Relaxed point defects in MgTa2N3 (P63/mcm)

Each is one defect in a periodic cell, named by the atoms that it adds and removes. Nearby atoms may have rearranged, and its site needn't be the most stable one. Unless it was free, the lattice is the bulk crystal's, which may come from another functional.

C in place of one N atom (CMg16N47Ta32), relaxed in r2SCAN:
96
Lattice="-10.4149 0 0 5.2074 -9.0196 0 0 0 10.4452" pbc="T T T"
Ta -5.205 -9.018 0.004
Mg -2.603 -7.515 0
Mg 2.604 -7.515 0.004
Mg -5.207 -6.013 0
Mg 0.001 -6.011 0.001
Ta -7.81 -4.508 0.005
Ta -2.603 -4.508 0.005
Mg -5.206 -3.006 0.001
Mg 0.001 -3.003 0
Mg -7.811 -1.502 0
Mg -2.604 -1.501 0.004
N -1.711 -9.018 1.248
N 3.491 -9.018 1.25
N 0.853 -7.535 1.249
N -4.354 -1.482 1.249
N -4.351 -7.532 1.252
N -6.954 -5.992 1.252
N -1.746 -5.989 1.252
N -4.315 -4.508 1.251
N 0.893 -4.509 1.251
N -6.954 -3.027 1.252
N -1.746 -3.025 1.252
N 0.857 -1.485 1.252
Ta -3.457 -9.018 2.611
Ta 1.753 -9.018 2.605
Ta -0.874 -7.5 2.608
Ta 4.329 -7.506 2.611
Ta -3.482 -6.028 2.61
Ta 1.728 -6.027 2.61
Ta -6.057 -4.509 2.611
Ta -0.849 -4.508 2.611
Ta -3.48 -2.989 2.61
Ta 1.726 -2.989 2.61
Ta -6.082 -1.516 2.608
Ta -0.878 -1.511 2.611
N 3.491 -9.018 3.946
N -1.699 -9.018 3.959
N -4.359 -7.538 3.959
N 0.857 -7.537 3.968
N -6.953 -5.992 3.97
N -1.746 -5.989 3.97
N -4.314 -4.508 3.97
N 0.894 -4.508 3.971
N -6.953 -3.028 3.97
N -1.745 -3.024 3.97
N -4.35 -1.48 3.968
N 0.848 -1.478 3.959
Ta 0.001 -9.018 5.226
Mg -2.598 -7.51 5.216
Mg 2.622 -7.531 5.211
Mg -5.203 -6.02 5.22
Mg 0.005 -6.012 5.221
Ta -2.602 -4.505 5.221
Ta 2.605 -4.511 5.221
Mg -5.203 -3.004 5.221
Mg 0.004 -2.997 5.22
Mg -7.806 -1.507 5.216
Mg -2.586 -1.486 5.211
Ta -5.137 -9.018 5.313
C -3.475 -9.018 6.503
N 1.716 -9.018 6.476
N -0.838 -7.529 6.476
N 4.345 -7.528 6.49
N -3.457 -5.973 6.479
N 1.754 -5.993 6.475
N -6.098 -4.51 6.475
N -0.89 -4.506 6.475
N -3.454 -3.023 6.474
N 1.751 -3.044 6.479
N -6.045 -1.488 6.476
N -0.862 -1.488 6.49
Ta -1.755 -9.018 7.829
Ta 3.446 -9.018 7.843
Ta -4.334 -7.488 7.835
Ta 0.882 -7.496 7.835
Ta -1.721 -6.024 7.834
Ta 3.48 -6.028 7.836
Ta -4.355 -4.504 7.835
Ta 0.852 -4.513 7.835
Ta -6.928 -2.992 7.834
Ta -1.727 -2.989 7.836
Ta -4.325 -1.52 7.835
Ta 0.873 -1.528 7.835
N -3.5 -9.018 9.208
N 1.712 -9.018 9.195
N -0.851 -7.526 9.195
N 4.345 -7.537 9.201
N -3.452 -5.982 9.196
N 1.75 -5.99 9.195
N -6.098 -4.509 9.194
N -0.891 -4.507 9.194
N -8.659 -3.035 9.196
N -3.457 -3.026 9.195
N -6.059 -1.49 9.195
N -0.862 -1.479 9.201
Ta -0.003 -9.018 10.435
